Relaxed structures from a DFT study of Re at the Σ13 (510)[001] symmetric tilt grain boundary in bcc Mo

They can include metastable forms and reference structures, such as a clean host or a free molecule. Learned potentials proposed many of the starting structures, and made any amorphous part.

A periodic cell (Mo125Re), relaxed in r2SCAN with the first 18 atoms held:
126
Lattice="4.7262 8.0329 0 -4.7262 8.0329 0 0 0 26.3832" pbc="T T T"
Mo -3.151 6.823 0
Mo 0 6.823 0
Mo 3.151 6.823 0
Mo -3.151 9.971 0
Mo 0 9.97 0
Mo 3.151 9.97 0
Mo 0 3.778 1.269
Mo -1.575 11.81 1.269
Mo 1.575 11.81 1.269
Mo 0 0.577 1.606
Mo -1.575 8.61 1.606
Mo 1.575 8.61 1.606
Mo 0 0.577 24.777
Mo -1.575 8.61 24.777
Mo 1.575 8.61 24.777
Mo 0 3.778 25.114
Mo -1.575 11.81 25.114
Mo 1.575 11.81 25.114
Mo -1.576 5.63 2.193
Mo 1.575 5.63 2.193
Mo 0 13.663 2.192
Mo -3.151 10.493 2.977
Mo -0.001 10.493 2.977
Mo 3.15 10.493 2.977
Mo -3.151 7.41 3.457
Mo 0 7.41 3.455
Mo 3.151 7.41 3.455
Mo -0.001 4.348 4.171
Mo -1.577 12.381 4.171
Mo 1.574 12.38 4.171
Mo -0.001 1.226 4.741
Mo -1.576 9.259 4.741
Mo 1.575 9.259 4.74
Mo -1.577 6.184 5.328
Mo 1.574 6.183 5.331
Mo -0.001 14.217 5.328
Mo -1.578 3.088 5.992
Mo 1.573 3.085 5.992
Mo -0.002 11.121 5.992
Mo -3.153 8.034 6.598
Mo -0.003 8.036 6.595
Mo 3.149 8.036 6.595
Mo -0.003 4.951 7.203
Mo -1.577 12.984 7.203
Mo 1.573 12.982 7.202
Mo -0.004 1.854 7.864
Mo -1.578 9.887 7.864
Mo 1.572 9.886 7.862
Mo -1.581 6.813 8.445
Mo 0 14.846 8.445
Mo 1.572 6.813 8.451
Mo -1.579 3.687 9.026
Mo 1.572 3.687 9.014
Mo -0.004 11.72 9.026
Mo -3.154 8.66 9.737
Mo -0.002 8.656 9.736
Mo 3.145 8.655 9.736
Mo -3.155 5.574 10.219
Mo -0.005 5.577 10.214
Mo 3.146 5.578 10.214
Mo 0.002 2.413 11.015
Mo -1.589 10.444 11.013
Mo 1.569 10.445 11.003
Mo -1.574 7.459 11.584
Mo 1.575 7.459 11.584
Mo -0.001 15.492 11.584
Mo -1.573 4.261 11.931
Re 1.569 4.286 11.875
Mo -0.023 12.295 11.93
Mo -3.149 6.1 13.192
Mo 0.003 6.092 13.19
Mo 3.152 6.093 13.19
Mo 0.002 9.242 13.183
Mo 3.15 9.242 13.183
Mo -3.15 9.26 13.171
Mo 1.586 4.227 14.418
Mo -1.577 4.252 14.466
Mo 0.026 12.285 14.464
Mo 1.581 7.445 14.797
Mo -1.572 7.461 14.798
Mo 0.009 15.494 14.798
Mo 0.007 2.407 15.393
Mo -1.566 10.44 15.392
Mo 1.584 10.426 15.388
Mo -3.144 5.573 16.17
Mo 0.011 5.562 16.16
Mo 3.152 5.562 16.159
Mo 0.006 8.65 16.647
Mo 3.156 8.649 16.647
Mo -3.145 8.652 16.646
Mo -1.57 3.683 17.365
Mo 1.581 3.681 17.358
Mo 0.006 11.716 17.364
Mo -1.57 6.806 17.932
Mo 1.58 6.803 17.93
Mo 0.004 14.839 17.932
Mo 0.004 1.848 18.524
Mo -1.571 9.881 18.524
Mo 1.58 9.881 18.523
Mo 0.004 4.945 19.179
Mo -1.571 12.979 19.179
Mo 1.579 12.979 19.18
Mo -3.146 8.03 19.787
Mo 0.004 8.029 19.786
Mo 3.155 8.03 19.786
Mo -1.571 3.082 20.394
Mo 1.58 3.082 20.393
Mo 0.005 11.115 20.394
Mo -1.571 6.179 21.052
Mo 1.58 6.178 21.053
Mo 0.004 14.211 21.052
Mo 0.003 1.22 21.643
Mo -1.572 9.253 21.643
Mo 1.579 9.253 21.642
Mo 0.003 4.345 22.212
Mo -1.572 12.378 22.211
Mo 1.578 12.378 22.212
Mo -3.148 7.409 22.929
Mo 0.002 7.409 22.928
Mo 3.153 7.409 22.928
Mo -3.148 10.492 23.407
Mo 0.002 10.492 23.407
Mo 3.153 10.492 23.407
Mo -1.574 5.63 24.189
Mo 1.577 5.63 24.19
Mo 0.001 13.663 24.189

A periodic cell (Mo125Re), relaxed in r2SCAN with the first 18 atoms held:
126
Lattice="4.7262 8.0329 0 -4.7262 8.0329 0 0 0 26.3832" pbc="T T T"
Mo -3.151 6.823 0
Mo 0 6.823 0
Mo 3.151 6.823 0
Mo -3.151 9.971 0
Mo 0 9.97 0
Mo 3.151 9.97 0
Mo 0 3.778 1.269
Mo -1.575 11.81 1.269
Mo 1.575 11.81 1.269
Mo 0 0.577 1.606
Mo -1.575 8.61 1.606
Mo 1.575 8.61 1.606
Mo 0 0.577 24.777
Mo -1.575 8.61 24.777
Mo 1.575 8.61 24.777
Mo 0 3.778 25.114
Mo -1.575 11.81 25.114
Mo 1.575 11.81 25.114
Mo -1.576 5.63 2.194
Mo 1.575 5.63 2.194
Mo 0 13.663 2.194
Mo -3.151 10.493 2.977
Mo 0 10.492 2.977
Mo 3.15 10.492 2.977
Mo -3.151 7.409 3.456
Mo 0 7.409 3.456
Mo 3.151 7.409 3.456
Mo -0.001 4.347 4.173
Mo -1.577 12.379 4.172
Mo 1.574 12.379 4.172
Mo -0.001 1.224 4.741
Mo -1.576 9.257 4.741
Mo 1.575 9.257 4.741
Mo -1.576 6.181 5.332
Mo 1.574 6.181 5.332
Mo -0.001 14.214 5.331
Mo -1.577 3.085 5.992
Mo 1.573 3.085 5.992
Mo -0.002 11.118 5.991
Mo -3.153 8.032 6.596
Mo -0.002 8.033 6.598
Mo 3.149 8.032 6.596
Mo -0.002 4.948 7.208
Mo -1.577 12.98 7.204
Mo 1.573 12.98 7.204
Mo -0.003 1.849 7.862
Mo -1.579 9.883 7.861
Mo 1.572 9.883 7.861
Mo -1.578 6.808 8.455
Mo 1.573 6.808 8.454
Mo -0.003 14.84 8.452
Mo -1.579 3.686 9.023
Mo 1.573 3.686 9.023
Mo -0.003 11.718 9.023
Mo -3.155 8.656 9.732
Mo -0.003 8.657 9.739
Mo 3.149 8.656 9.732
Mo -3.155 5.572 10.219
Mo -0.004 5.577 10.229
Mo 3.146 5.572 10.218
Mo -0.006 2.402 10.995
Mo -1.581 10.431 10.999
Mo 1.569 10.431 11
Mo -1.574 7.454 11.591
Mo 1.575 7.454 11.591
Mo 0 15.489 11.586
Mo -1.579 4.255 11.924
Mo 1.561 4.255 11.924
Mo -0.01 12.284 11.927
Mo -3.146 6.095 13.192
Re 0.002 6.094 13.192
Mo 3.151 6.095 13.192
Mo -3.151 9.246 13.192
Mo 0.001 9.231 13.189
Mo 3.153 9.246 13.193
Mo -1.557 4.256 14.461
Mo 1.581 4.256 14.461
Mo 0.012 12.284 14.457
Mo -1.568 7.454 14.793
Mo 1.58 7.454 14.793
Mo 0.006 15.488 14.798
Mo 0.008 2.401 15.389
Mo -1.567 10.431 15.384
Mo 1.584 10.431 15.384
Mo -3.144 5.571 16.165
Mo 0.006 5.577 16.155
Mo 3.157 5.571 16.165
Mo 0.005 8.656 16.644
Mo -3.147 8.655 16.651
Mo 3.158 8.655 16.651
Mo -1.57 3.686 17.361
Mo 1.581 3.686 17.361
Mo 0.005 11.717 17.361
Mo -1.571 6.81 17.93
Mo 1.58 6.81 17.93
Mo 0.005 14.841 17.933
Mo 0.004 1.85 18.521
Mo -1.571 9.884 18.522
Mo 1.579 9.884 18.522
Mo 0.004 4.949 19.175
Mo -1.572 12.981 19.179
Mo 1.579 12.981 19.179
Mo -3.146 8.032 19.787
Mo 0.004 8.033 19.785
Mo 3.155 8.032 19.787
Mo -1.571 3.084 20.393
Mo 1.58 3.085 20.393
Mo 0.005 11.118 20.393
Mo -1.571 6.181 21.052
Mo 1.58 6.181 21.052
Mo 0.004 14.214 21.053
Mo 0.003 1.222 21.642
Mo -1.572 9.255 21.642
Mo 1.579 9.255 21.642
Mo 0.003 4.347 22.21
Mo -1.572 12.38 22.211
Mo 1.579 12.38 22.211
Mo -3.148 7.41 22.928
Mo 0.002 7.41 22.928
Mo 3.153 7.41 22.928
Mo -3.148 10.493 23.406
Mo 0.002 10.493 23.406
Mo 3.153 10.493 23.407
Mo -1.574 5.63 24.189
Mo 1.577 5.63 24.189
Mo 0.001 13.663 24.19

A periodic cell (Mo125Re), relaxed in r2SCAN with the first 18 atoms held:
126
Lattice="4.7262 8.0329 0 -4.7262 8.0329 0 0 0 26.3832" pbc="T T T"
Mo -3.151 6.823 0
Mo 0 6.823 0
Mo 3.151 6.823 0
Mo -3.151 9.971 0
Mo 0 9.97 0
Mo 3.151 9.97 0
Mo 0 3.778 1.269
Mo -1.575 11.81 1.269
Mo 1.575 11.81 1.269
Mo 0 0.577 1.606
Mo -1.575 8.61 1.606
Mo 1.575 8.61 1.606
Mo 0 0.577 24.777
Mo -1.575 8.61 24.777
Mo 1.575 8.61 24.777
Mo 0 3.778 25.114
Mo -1.575 11.81 25.114
Mo 1.575 11.81 25.114
Mo -1.576 5.629 2.194
Mo 1.575 5.63 2.194
Mo -0.001 13.662 2.195
Mo -3.152 10.491 2.977
Mo -0.001 10.491 2.977
Mo 3.15 10.491 2.977
Mo -3.151 7.407 3.455
Mo -0.001 7.407 3.455
Mo 3.15 7.408 3.455
Mo -0.002 4.344 4.172
Mo -1.577 12.377 4.171
Mo 1.574 12.377 4.171
Mo -0.002 1.222 4.743
Mo -1.577 9.254 4.741
Mo 1.574 9.255 4.741
Mo -1.578 6.179 5.33
Mo 1.574 6.179 5.33
Mo -0.002 14.211 5.332
Mo -1.579 3.082 5.993
Mo 1.572 3.081 5.993
Mo -0.003 11.114 5.992
Mo -3.154 8.029 6.596
Mo -0.003 8.027 6.597
Mo 3.147 8.029 6.596
Mo -0.003 4.941 7.204
Mo -1.578 12.977 7.201
Mo 1.571 12.977 7.201
Mo -0.005 1.845 7.864
Mo -1.58 9.878 7.862
Mo 1.57 9.878 7.862
Mo -1.578 6.799 8.45
Mo 1.569 6.8 8.45
Mo -0.004 14.835 8.452
Mo -1.58 3.677 9.025
Mo 1.569 3.677 9.024
Mo -0.005 11.714 9.025
Mo -3.152 8.648 9.731
Mo 3.142 8.648 9.731
Mo -0.005 8.652 9.738
Mo -3.156 5.568 10.22
Mo -0.007 5.567 10.215
Mo 3.143 5.568 10.22
Re -0.008 2.387 10.98
Mo -1.59 10.437 10.995
Mo 1.572 10.437 10.995
Mo -1.576 7.454 11.581
Mo 1.574 7.454 11.581
Mo -0.001 15.502 11.576
Mo -1.569 4.24 11.925
Mo 1.545 4.242 11.924
Mo -0.013 12.293 11.93
Mo -3.149 6.114 13.192
Mo 0.002 6.1 13.191
Mo 3.153 6.115 13.192
Mo -3.168 9.287 13.157
Mo 0.001 9.251 13.193
Mo 3.169 9.288 13.164
Mo -1.568 4.261 14.458
Mo 1.596 4.26 14.457
Mo 0.015 12.299 14.46
Mo -1.567 7.462 14.798
Mo 1.581 7.461 14.799
Mo 0.007 15.506 14.793
Mo 0.011 2.417 15.394
Mo -1.564 10.442 15.383
Mo 1.586 10.441 15.382
Mo -3.142 5.581 16.167
Mo 0.008 5.578 16.166
Mo 3.159 5.58 16.166
Mo -3.143 8.662 16.645
Mo 0.007 8.662 16.645
Mo 3.157 8.662 16.645
Mo -1.569 3.692 17.363
Mo 1.583 3.692 17.362
Mo 0.007 11.726 17.361
Mo -1.569 6.816 17.932
Mo 1.581 6.816 17.932
Mo 0.006 14.849 17.931
Mo 0.005 1.857 18.524
Mo -1.57 9.89 18.521
Mo 1.58 9.89 18.52
Mo 0.005 4.953 19.18
Mo -1.57 12.986 19.18
Mo 1.58 12.986 19.18
Mo -3.145 8.038 19.787
Mo 0.005 8.037 19.786
Mo 3.156 8.037 19.787
Mo -1.57 3.088 20.394
Mo 1.581 3.088 20.394
Mo 0.006 11.121 20.393
Mo -1.57 6.185 21.052
Mo 1.581 6.185 21.052
Mo 0.005 14.218 21.052
Mo 0.004 1.225 21.643
Mo -1.571 9.258 21.641
Mo 1.579 9.258 21.641
Mo 0.004 4.35 22.212
Mo -1.572 12.383 22.212
Mo 1.579 12.383 22.212
Mo -3.148 7.412 22.928
Mo 0.003 7.412 22.928
Mo 3.154 7.412 22.928
Mo -3.148 10.495 23.407
Mo 0.003 10.495 23.406
Mo 3.154 10.495 23.407
Mo -1.574 5.631 24.19
Mo 1.577 5.631 24.19
Mo 0.002 13.664 24.19

A periodic cell (Mo125Re), relaxed in r2SCAN with the first 18 atoms held:
126
Lattice="4.7262 8.0329 0 -4.7262 8.0329 0 0 0 26.3832" pbc="T T T"
Mo -3.151 6.823 0
Mo 0 6.823 0
Mo 3.151 6.823 0
Mo -3.151 9.971 0
Mo 0 9.97 0
Mo 3.151 9.97 0
Mo 0 3.778 1.269
Mo -1.575 11.81 1.269
Mo 1.575 11.81 1.269
Mo 0 0.577 1.606
Mo -1.575 8.61 1.606
Mo 1.575 8.61 1.606
Mo 0 0.577 24.777
Mo -1.575 8.61 24.777
Mo 1.575 8.61 24.777
Mo 0 3.778 25.114
Mo -1.575 11.81 25.114
Mo 1.575 11.81 25.114
Mo -1.576 5.63 2.194
Mo 1.575 5.63 2.194
Mo -0.001 13.663 2.193
Mo -3.152 10.493 2.978
Mo -0.001 10.492 2.977
Mo 3.15 10.493 2.978
Mo -3.151 7.409 3.455
Mo 0 7.409 3.457
Mo 3.15 7.409 3.455
Mo -0.002 4.347 4.177
Mo -1.577 12.379 4.172
Mo 1.574 12.379 4.172
Mo -0.001 1.224 4.741
Mo -1.577 9.257 4.739
Mo 1.575 9.257 4.739
Mo -1.577 6.181 5.333
Mo 1.574 6.181 5.333
Mo -0.001 14.214 5.33
Mo -1.578 3.085 5.995
Mo 1.572 3.085 5.995
Mo -0.003 11.117 5.991
Mo -3.155 8.033 6.594
Mo -0.003 8.032 6.598
Mo 3.15 8.033 6.594
Mo -0.003 4.951 7.216
Mo -1.578 12.979 7.204
Mo 1.573 12.979 7.204
Mo -0.004 1.852 7.862
Mo -1.578 9.878 7.858
Mo 1.57 9.878 7.858
Mo -1.581 6.807 8.452
Mo 1.572 6.806 8.452
Mo -0.004 14.839 8.451
Mo -1.577 3.689 9.027
Mo 1.568 3.688 9.027
Mo -0.004 11.713 9.021
Mo -0.004 8.645 9.733
Mo -3.155 8.655 9.734
Mo 3.147 8.655 9.734
Mo -3.152 5.574 10.215
Re -0.006 5.577 10.222
Mo 3.14 5.574 10.215
Mo -0.007 2.404 10.997
Mo -1.58 10.429 10.996
Mo 1.566 10.429 10.996
Mo -1.575 7.451 11.58
Mo 1.574 7.451 11.58
Mo 0 15.49 11.583
Mo -1.592 4.248 11.921
Mo 1.571 4.248 11.921
Mo -0.011 12.285 11.919
Mo -3.148 6.095 13.189
Mo 0.002 6.088 13.178
Mo 3.153 6.095 13.189
Mo 0.001 9.239 13.186
Mo -3.153 9.25 13.195
Mo 3.154 9.25 13.195
Mo -1.558 4.254 14.456
Mo 1.583 4.254 14.456
Mo 0.013 12.284 14.453
Mo -1.567 7.455 14.792
Mo 1.581 7.455 14.792
Mo 0.007 15.487 14.797
Mo 0.01 2.401 15.383
Mo -1.567 10.436 15.383
Mo 1.586 10.436 15.383
Mo -3.143 5.572 16.164
Mo 0.007 5.575 16.163
Mo 3.158 5.572 16.164
Mo -3.144 8.655 16.645
Mo 0.006 8.656 16.642
Mo 3.156 8.655 16.645
Mo -1.57 3.686 17.36
Mo 1.582 3.686 17.36
Mo 0.006 11.719 17.359
Mo -1.57 6.81 17.93
Mo 1.58 6.81 17.929
Mo 0.005 14.842 17.93
Mo 0.005 1.851 18.52
Mo -1.571 9.885 18.52
Mo 1.58 9.885 18.52
Mo 0.005 4.948 19.178
Mo -1.571 12.981 19.178
Mo 1.58 12.981 19.178
Mo -3.146 8.033 19.785
Mo 0.005 8.033 19.785
Mo 3.156 8.033 19.785
Mo -1.57 3.085 20.392
Mo 1.58 3.085 20.392
Mo 0.005 11.118 20.392
Mo -1.571 6.181 21.051
Mo 1.58 6.181 21.051
Mo 0.005 14.214 21.051
Mo 0.004 1.223 21.641
Mo -1.572 9.256 21.641
Mo 1.579 9.256 21.641
Mo 0.003 4.347 22.211
Mo -1.572 12.38 22.211
Mo 1.579 12.38 22.211
Mo -3.148 7.41 22.927
Mo 0.003 7.41 22.927
Mo 3.153 7.41 22.927
Mo -3.148 10.493 23.406
Mo 0.003 10.493 23.406
Mo 3.153 10.493 23.406
Mo -1.574 5.63 24.189
Mo 1.577 5.63 24.189
Mo 0.001 13.663 24.189

A periodic cell (Mo125Re), relaxed in r2SCAN with the first 18 atoms held:
126
Lattice="4.7262 8.0329 0 -4.7262 8.0329 0 0 0 26.3832" pbc="T T T"
Mo -3.151 6.823 0
Mo 0 6.823 0
Mo 3.151 6.823 0
Mo -3.151 9.971 0
Mo 0 9.97 0
Mo 3.151 9.97 0
Mo 0 3.778 1.269
Mo -1.575 11.81 1.269
Mo 1.575 11.81 1.269
Mo 0 0.577 1.606
Mo -1.575 8.61 1.606
Mo 1.575 8.61 1.606
Mo 0 0.577 24.777
Mo -1.575 8.61 24.777
Mo 1.575 8.61 24.777
Mo 0 3.778 25.114
Mo -1.575 11.81 25.114
Mo 1.575 11.81 25.114
Mo -1.576 5.63 2.194
Mo 1.575 5.63 2.196
Mo -0.001 13.664 2.194
Mo -3.151 10.493 2.978
Mo -0.001 10.493 2.977
Mo 3.15 10.493 2.977
Mo -3.151 7.409 3.456
Mo 0 7.409 3.457
Mo 3.15 7.409 3.457
Mo -0.001 4.348 4.173
Mo -1.577 12.381 4.173
Mo 1.574 12.38 4.171
Mo -0.001 1.225 4.74
Mo -1.576 9.258 4.74
Mo 1.574 9.258 4.742
Mo -1.577 6.182 5.332
Mo 1.574 6.183 5.336
Mo -0.002 14.215 5.332
Mo -1.578 3.085 5.991
Mo 1.573 3.085 5.993
Mo -0.003 11.118 5.991
Mo -3.153 8.033 6.597
Mo -0.003 8.034 6.599
Mo 3.149 8.034 6.598
Mo -0.003 4.95 7.207
Mo -1.578 12.983 7.206
Mo 1.573 12.981 7.202
Mo -0.003 1.853 7.859
Mo -1.58 9.886 7.859
Mo 1.571 9.884 7.863
Mo -1.579 6.809 8.453
Mo 1.572 6.812 8.46
Mo -0.004 14.842 8.453
Mo -1.581 3.681 9.021
Mo 1.571 3.688 9.022
Mo -0.003 11.714 9.021
Mo -3.154 8.656 9.737
Mo -0.003 8.656 9.738
Mo 3.146 8.656 9.738
Mo -3.156 5.57 10.216
Mo -0.004 5.579 10.222
Mo 3.144 5.579 10.221
Mo -0.007 2.406 10.997
Mo -1.583 10.438 10.998
Mo 1.568 10.422 11.004
Mo -1.571 7.457 11.584
Re 1.575 7.462 11.588
Mo -0.005 15.489 11.584
Mo -1.588 4.256 11.924
Mo 1.565 4.262 11.922
Mo -0.009 12.288 11.924
Mo -3.149 6.096 13.192
Mo 0.001 6.101 13.192
Mo 3.154 6.1 13.192
Mo -3.15 9.249 13.188
Mo 0.008 9.244 13.16
Mo 3.144 9.244 13.159
Mo -1.563 4.243 14.456
Mo 1.589 4.25 14.456
Mo 0.014 12.277 14.456
Mo -1.569 7.453 14.796
Mo 1.582 7.456 14.79
Mo 0.006 15.486 14.796
Mo 0.01 2.398 15.387
Mo -1.566 10.431 15.387
Mo 1.585 10.429 15.384
Mo -3.143 5.568 16.165
Mo 0.007 5.569 16.163
Mo 3.158 5.569 16.163
Mo -3.145 8.652 16.647
Mo 0.006 8.652 16.644
Mo 3.157 8.652 16.644
Mo -1.569 3.683 17.361
Mo 1.582 3.683 17.361
Mo 0.006 11.716 17.361
Mo -1.57 6.807 17.931
Mo 1.581 6.808 17.928
Mo 0.005 14.84 17.931
Mo 0.005 1.849 18.521
Mo -1.571 9.882 18.521
Mo 1.58 9.882 18.521
Mo 0.005 4.946 19.178
Mo -1.571 12.979 19.178
Mo 1.58 12.979 19.178
Mo -3.146 8.03 19.786
Mo 0.005 8.031 19.785
Mo 3.156 8.031 19.785
Mo -1.57 3.083 20.392
Mo 1.58 3.083 20.392
Mo 0.005 11.116 20.392
Mo -1.571 6.179 21.052
Mo 1.58 6.18 21.051
Mo 0.005 14.213 21.052
Mo 0.004 1.221 21.641
Mo -1.572 9.254 21.641
Mo 1.579 9.254 21.641
Mo 0.003 4.346 22.211
Mo -1.572 12.379 22.211
Mo 1.579 12.379 22.211
Mo -3.148 7.409 22.928
Mo 0.003 7.409 22.928
Mo 3.153 7.409 22.927
Mo -3.148 10.493 23.406
Mo 0.003 10.492 23.406
Mo 3.153 10.492 23.406
Mo -1.574 5.63 24.189
Mo 1.577 5.63 24.189
Mo 0.001 13.663 24.189

A periodic cell (Mo125Re), relaxed in r2SCAN with the first 18 atoms held:
126
Lattice="4.7262 8.0329 0 -4.7262 8.0329 0 0 0 26.3832" pbc="T T T"
Mo -3.151 6.823 0
Mo 0 6.823 0
Mo 3.151 6.823 0
Mo -3.151 9.971 0
Mo 0 9.97 0
Mo 3.151 9.97 0
Mo 0 3.778 1.269
Mo -1.575 11.81 1.269
Mo 1.575 11.81 1.269
Mo 0 0.577 1.606
Mo -1.575 8.61 1.606
Mo 1.575 8.61 1.606
Mo 0 0.577 24.777
Mo -1.575 8.61 24.777
Mo 1.575 8.61 24.777
Mo 0 3.778 25.114
Mo -1.575 11.81 25.114
Mo 1.575 11.81 25.114
Mo -1.577 5.63 2.193
Mo 1.575 5.63 2.192
Mo 0 13.663 2.193
Mo -3.152 10.493 2.977
Mo -0.001 10.492 2.976
Mo 3.15 10.492 2.976
Mo -3.151 7.409 3.459
Mo -0.001 7.408 3.456
Mo 3.15 7.409 3.456
Mo -0.002 4.347 4.17
Mo -1.577 12.38 4.17
Mo 1.573 12.379 4.171
Mo -0.002 1.224 4.741
Mo -1.577 9.257 4.741
Mo 1.574 9.256 4.739
Mo -1.577 6.182 5.332
Mo 1.573 6.181 5.33
Mo -0.002 14.215 5.332
Mo -1.58 3.086 5.989
Mo 1.572 3.084 5.992
Mo -0.002 11.119 5.989
Mo -3.154 8.034 6.601
Mo -0.003 8.032 6.596
Mo 3.148 8.032 6.596
Mo -0.001 4.943 7.203
Mo -1.581 12.976 7.202
Mo 1.572 12.982 7.202
Mo -0.005 1.848 7.859
Mo -1.58 9.881 7.859
Mo 1.571 9.883 7.861
Mo -1.579 6.81 8.452
Mo 1.571 6.804 8.453
Mo -0.005 14.843 8.452
Mo -1.581 3.687 9.022
Mo 1.57 3.675 9.024
Mo -0.005 11.72 9.021
Re -3.155 8.653 9.714
Mo -0.007 8.656 9.732
Mo 3.149 8.656 9.732
Mo -3.157 5.589 10.215
Mo -0.006 5.574 10.217
Mo 3.144 5.574 10.217
Mo -0.004 2.399 10.989
Mo -1.59 10.432 10.989
Mo 1.566 10.441 10.994
Mo -1.584 7.471 11.584
Mo 1.574 7.457 11.582
Mo 0.006 15.504 11.585
Mo 1.563 4.244 11.926
Mo -1.589 4.26 11.921
Mo -0.011 12.293 11.921
Mo -3.149 6.102 13.189
Mo 0.003 6.098 13.191
Mo 3.152 6.098 13.191
Mo -3.15 9.257 13.244
Mo -0.001 9.252 13.178
Mo 3.153 9.252 13.179
Mo -1.559 4.256 14.456
Mo 1.59 4.266 14.462
Mo 0.013 12.288 14.456
Mo -1.567 7.457 14.797
Mo 1.583 7.46 14.796
Mo 0.006 15.489 14.798
Mo 0.012 2.405 15.385
Mo -1.567 10.438 15.385
Mo 1.586 10.438 15.385
Mo -3.143 5.573 16.165
Mo 0.007 5.575 16.168
Mo 3.16 5.575 16.168
Mo -3.144 8.657 16.647
Mo 0.007 8.658 16.645
Mo 3.157 8.657 16.645
Mo -1.569 3.687 17.361
Mo 1.582 3.688 17.363
Mo 0.007 11.72 17.361
Mo -1.57 6.812 17.932
Mo 1.581 6.812 17.932
Mo 0.006 14.845 17.932
Mo 0.005 1.853 18.522
Mo -1.57 9.886 18.521
Mo 1.581 9.886 18.522
Mo 0.005 4.95 19.181
Mo -1.57 12.983 19.181
Mo 1.58 12.982 19.179
Mo -3.146 8.034 19.787
Mo 0.005 8.034 19.787
Mo 3.156 8.034 19.787
Mo -1.57 3.086 20.393
Mo 1.581 3.086 20.394
Mo 0.005 11.119 20.393
Mo -1.571 6.182 21.053
Mo 1.58 6.182 21.053
Mo 0.005 14.215 21.053
Mo 0.004 1.224 21.642
Mo -1.571 9.257 21.642
Mo 1.579 9.256 21.642
Mo 0.004 4.348 22.212
Mo -1.572 12.381 22.212
Mo 1.579 12.381 22.211
Mo -3.148 7.411 22.928
Mo 0.003 7.411 22.928
Mo 3.154 7.411 22.928
Mo -3.148 10.494 23.407
Mo 0.003 10.493 23.407
Mo 3.153 10.494 23.407
Mo -1.574 5.63 24.19
Mo 1.577 5.63 24.19
Mo 0.002 13.663 24.19

A periodic cell (Mo125Re), relaxed in r2SCAN with the first 18 atoms held:
126
Lattice="4.7262 8.0329 0 -4.7262 8.0329 0 0 0 26.3832" pbc="T T T"
Mo -3.151 6.823 0
Mo 0 6.823 0
Mo 3.151 6.823 0
Mo -3.151 9.971 0
Mo 0 9.97 0
Mo 3.151 9.97 0
Mo 0 3.778 1.269
Mo -1.575 11.81 1.269
Mo 1.575 11.81 1.269
Mo 0 0.577 1.606
Mo -1.575 8.61 1.606
Mo 1.575 8.61 1.606
Mo 0 0.577 24.777
Mo -1.575 8.61 24.777
Mo 1.575 8.61 24.777
Mo 0 3.778 25.114
Mo -1.575 11.81 25.114
Mo 1.575 11.81 25.114
Mo -1.576 5.63 2.195
Mo 1.575 5.63 2.195
Mo 0 13.663 2.195
Mo -3.152 10.493 2.979
Mo -0.001 10.493 2.978
Mo 3.15 10.493 2.978
Mo -3.151 7.41 3.457
Mo -0.001 7.41 3.458
Mo 3.15 7.41 3.458
Mo -0.002 4.348 4.173
Mo -1.577 12.381 4.173
Mo 1.574 12.381 4.173
Mo -0.001 1.226 4.744
Mo -1.577 9.259 4.744
Mo 1.574 9.258 4.743
Mo -1.578 6.183 5.334
Mo 1.573 6.183 5.333
Mo -0.002 14.216 5.334
Mo -1.579 3.086 5.993
Mo 1.572 3.087 5.995
Mo -0.003 11.12 5.993
Mo -3.154 8.035 6.6
Mo -0.003 8.035 6.6
Mo 3.147 8.035 6.6
Mo -0.003 4.95 7.204
Mo -1.579 12.982 7.204
Mo 1.572 12.982 7.205
Mo -0.005 1.855 7.869
Mo -1.579 9.888 7.87
Mo 1.571 9.886 7.866
Mo -1.579 6.812 8.456
Mo 1.571 6.811 8.455
Mo -0.005 14.845 8.456
Mo -1.581 3.689 9.024
Mo 1.571 3.688 9.029
Mo -0.004 11.722 9.024
Mo -3.155 8.659 9.734
Mo -0.005 8.66 9.743
Mo 3.147 8.66 9.743
Mo -3.157 5.578 10.219
Mo -0.005 5.57 10.218
Mo 3.143 5.57 10.217
Mo -0.001 2.399 11.023
Mo -1.591 10.432 11.025
Mo 1.567 10.44 11.002
Mo -1.58 7.464 11.589
Mo 1.575 7.458 11.586
Mo 0.003 15.498 11.589
Mo -1.588 4.263 11.925
Mo 1.564 4.258 11.933
Mo -0.011 12.297 11.924
Mo -3.149 6.117 13.192
Mo 0.001 6.106 13.192
Mo 3.154 6.105 13.192
Re -3.15 9.261 13.178
Mo -0.016 9.252 13.191
Mo 3.168 9.252 13.193
Mo -1.563 4.263 14.461
Mo 1.589 4.255 14.452
Mo 0.015 12.295 14.46
Mo -1.573 7.466 14.794
Mo 1.582 7.457 14.798
Mo 0.011 15.498 14.795
Mo 0.017 2.398 15.361
Mo -1.572 10.431 15.361
Mo 1.585 10.439 15.381
Mo -3.143 5.577 16.165
Mo 0.01 5.569 16.166
Mo 3.157 5.569 16.166
Mo -3.145 8.657 16.649
Mo 0.006 8.658 16.641
Mo 3.157 8.658 16.641
Mo -1.57 3.689 17.361
Mo 1.582 3.687 17.355
Mo 0.008 11.722 17.361
Mo -1.569 6.813 17.928
Mo 1.581 6.812 17.93
Mo 0.005 14.846 17.928
Mo 0.005 1.855 18.514
Mo -1.57 9.888 18.514
Mo 1.58 9.887 18.517
Mo 0.005 4.95 19.178
Mo -1.571 12.982 19.178
Mo 1.58 12.982 19.178
Mo -3.146 8.035 19.783
Mo 0.005 8.034 19.784
Mo 3.156 8.034 19.784
Mo -1.57 3.086 20.391
Mo 1.581 3.087 20.39
Mo 0.005 11.119 20.391
Mo -1.57 6.183 21.05
Mo 1.58 6.182 21.051
Mo 0.005 14.216 21.05
Mo 0.004 1.224 21.639
Mo -1.572 9.257 21.639
Mo 1.579 9.257 21.64
Mo 0.004 4.348 22.21
Mo -1.572 12.381 22.21
Mo 1.579 12.381 22.21
Mo -3.148 7.411 22.927
Mo 0.003 7.411 22.926
Mo 3.154 7.411 22.926
Mo -3.148 10.494 23.405
Mo 0.003 10.493 23.405
Mo 3.154 10.493 23.405
Mo -1.574 5.631 24.188
Mo 1.577 5.63 24.189
Mo 0.002 13.663 24.188
